Relaxed crystal structures

GaTaO4 (P2/c), relaxed in HSE06:
{"group": "P2/c", "cell": {"a": 4.596, "b": 5.572, "c": 4.963, "beta": 89.6}, "sites": [["Ga", "2f", 0.5, 0.6619, 0.25], ["Ta", "2e", 0, 0.1793, 0.25], ["O", "4g", 0.2268, 0.886, 0.4198], ["O", "4g", 0.2712, 0.3853, 0.42]]}

GaSnTaO6 (P42nm), relaxed in HSE06:
{"group": "P4_2nm", "cell": {"a": 4.677, "c": 9.225}, "sites": [["Ga", "2a", 0, 0, 0], ["Sn", "2a", 0, 0, 0.3309], ["Ta", "2a", 0, 0, 0.6654], ["O", "4c", 0.3012, 0.3012, 0.0048], ["O", "4c", 0.3095, 0.3095, 0.3311], ["O", "4c", 0.3014, 0.3014, 0.6612]]}

GaSnTaO6 (P42nm), relaxed in r2SCAN0:
{"group": "P4_2nm", "cell": {"a": 4.645, "c": 9.181}, "sites": [["Ga", "2a", 0, 0, 0], ["Sn", "2a", 0, 0, 0.3311], ["Ta", "2a", 0, 0, 0.6654], ["O", "4c", 0.3004, 0.3004, 0.0045], ["O", "4c", 0.3091, 0.3091, 0.3316], ["O", "4c", 0.3017, 0.3017, 0.6612]]}

GaTaO4 (I41md), relaxed in HSE06:
{"group": "I4_1md", "cell": {"a": 6.559, "c": 6.046}, "sites": [["Ga", "4a", 0, 0, 0], ["Ta", "4a", 0, 0, 0.5102], ["O", "8b", 0, 0.3, -0.0074], ["O", "8b", 0, 0.3044, 0.4995]]}

ZnTaSbO6 (P42nm), relaxed in HSE06:
{"group": "P4_2nm", "cell": {"a": 4.722, "c": 9.233}, "sites": [["Zn", "2a", 0, 0, 0], ["Sb", "2a", 0, 0, 0.3306], ["Ta", "2a", 0, 0, 0.6696], ["O", "4c", 0.3138, 0.3138, -0.0025], ["O", "4c", 0.2956, 0.2956, 0.3197], ["O", "4c", 0.2986, 0.2986, 0.6751]]}

K3Ta3Si2O13 (P-62m), relaxed in HSE06:
{"group": "P-62m", "cell": {"a": 9.11, "c": 7.797}, "sites": [["K", "3f", 0.6073, 0, 0], ["K", "3g", 0.5965, 0, 0.5], ["Ta", "6i", 0.237, 0, 0.2505], ["Si", "4h", "1/3", "2/3", 0.2098], ["O", "2c", "1/3", "2/3", 0], ["O", "3f", 0.2703, 0, 0], ["O", "3g", 0.2321, 0, 0.5], ["O", "6i", 0.8241, 0, 0.2351], ["O", "12l", 0.4857, 0.1812, 0.271]]}

GaSnTaO6 (Pbcn), relaxed in HSE06:
{"group": "Pbcn", "cell": {"a": 4.647, "b": 16.915, "c": 5.043}, "sites": [["Ta", "4c", 0, 0.0568, 0.25], ["Ga", "4c", 0, 0.387, 0.25], ["Sn", "4c", 0, 0.7229, 0.25], ["O", "8d", 0.2252, 0.9625, 0.4222], ["O", "8d", 0.2271, 0.2998, 0.4183], ["O", "8d", 0.2307, 0.6254, 0.4205]]}
